Relaxed point defects in Cr2TeO5 (P-1)

Each is one defect in a periodic cell, named by the atoms that it adds and removes. Nearby atoms may have rearranged, and its site needn't be the most stable one. Unless it was free, the lattice is the bulk crystal's, which may come from another functional.

One Te vacancy (Cr20O50Te9), relaxed in r2SCAN:
79
Lattice="7.893 -3.6499 5.4557 7.4879 7.2624 -0.0528 13.268 14.5092 10.8681" pbc="T T T"
O 1.663 -0.034 1.135
O 6.672 5.771 1.128
Te 7.504 7.226 2.06
Te 5.374 3.663 3.331
O 6.18 2.177 4.244
O 6.205 5.118 4.264
O 11.214 10.924 4.256
O 8.696 0.684 4.433
O 11.208 2.165 4.418
O 8.729 3.645 4.423
O 11.238 5.052 4.419
O 8.661 6.57 4.446
O 11.198 8.049 4.392
O 6.209 -0.744 4.461
Cr 7.892 -0.741 5.443
Cr 7.837 2.132 5.384
Cr 12.93 2.108 5.413
Te 10.385 3.62 5.424
Cr 7.84 5.132 5.435
Cr 10.384 6.61 5.385
Cr 12.878 7.981 5.405
Cr 10.369 9.472 5.375
Cr 10.386 0.63 5.463
Cr 12.933 5.108 5.465
Cr 7.876 8.012 5.475
O 12.109 0.67 6.402
O 9.532 2.188 6.43
O 12.041 3.595 6.426
O 9.562 5.074 6.431
O 12.075 6.556 6.415
O 14.561 7.984 6.387
O 9.575 8.07 6.408
O 14.478 10.885 6.438
O 14.544 13.826 6.402
O 9.572 -0.809 6.456
O 12.013 9.457 6.529
O 12.041 12.36 6.541
O 14.59 5.063 6.604
Te 12.877 10.884 7.45
Te 18.257 14.442 8.742
Te 15.788 7.303 8.8
O 19.119 15.906 9.641
O 16.587 5.816 9.72
O 14.126 7.248 9.749
O 14.104 13.039 9.718
O 19.117 13.04 9.708
O 16.609 14.485 9.741
O 16.601 8.712 9.781
O 19.088 18.835 9.805
O 14.1 4.382 9.915
O 14.12 10.096 9.897
O 19.054 10.133 9.88
O 16.605 11.626 9.907
O 16.57 17.329 9.852
Cr 20.767 10.187 10.832
Cr 18.276 11.534 10.788
Cr 20.766 13.075 10.831
Cr 20.76 15.936 10.832
Cr 18.269 17.387 10.785
Cr 20.759 18.824 10.831
Cr 18.273 8.702 10.858
Cr 15.762 10.214 10.924
Cr 15.765 13.047 10.857
Cr 15.776 15.927 10.885
O 17.436 10.123 11.808
O 14.984 11.616 11.834
O 19.917 11.653 11.817
O 19.938 17.367 11.801
O 17.438 13.037 11.933
O 17.429 7.265 11.974
O 22.407 13.106 12.021
O 19.912 14.501 11.966
O 17.451 15.932 11.996
O 22.409 15.971 11.953
Te 18.25 14.445 12.915
Te 23.269 14.57 12.92
Te 21.161 10.865 14.266
O 22.025 12.292 15.187
O 27.047 18.126 15.225
